Relaxed crystal structures

In7GeIrO7 (R3m), relaxed in r2SCAN:
{"group": "R3m", "cell": {"a": 7.144, "c": 17.775}, "sites": [["In", "3a", 0, 0, 0], ["In", "9b", 0.1568, 0.8432, 0.3431], ["In", "9b", 0.8316, 0.1684, 0.1671], ["Ge", "3a", 0, 0, 0.5175], ["Ir", "3a", 0, 0, 0.2502], ["O", "9b", 0.1355, 0.8645, 0.4663], ["O", "3a", 0, 0, 0.8821], ["O", "9b", 0.8376, 0.1624, 0.0393]]}

In4GeO4 (I-4), relaxed in r2SCAN:
{"group": "I-4", "cell": {"a": 9.728, "c": 3.725}, "sites": [["Ge", "2a", 0, 0, 0], ["O", "8g", 0.1329, 0.0849, 0.2364], ["In", "8g", 0.0522, 0.2859, 0.4705]]}

InO (Fm-3m), relaxed in r2SCAN:
{"group": "Fm-3m", "cell": {"a": 10.102}, "sites": [["In", "8c", 0.25, 0.25, 0.25], ["In", "24e", 0.2468, 0, 0], ["O", "32f", 0.3668, 0.3668, 0.3668]]}

In2Ge3O2 (P-421m), relaxed in r2SCAN:
{"group": "P-42_1m", "cell": {"a": 5.528, "c": 9.614}, "sites": [["Ge", "2a", 0, 0, 0], ["Ge", "4e", 0.1581, 0.6581, 0.1356], ["In", "4e", 0.2449, 0.7449, 0.3976], ["O", "2b", 0, 0, 0.5], ["O", "2c", 0, 0.5, 0.5154]]}
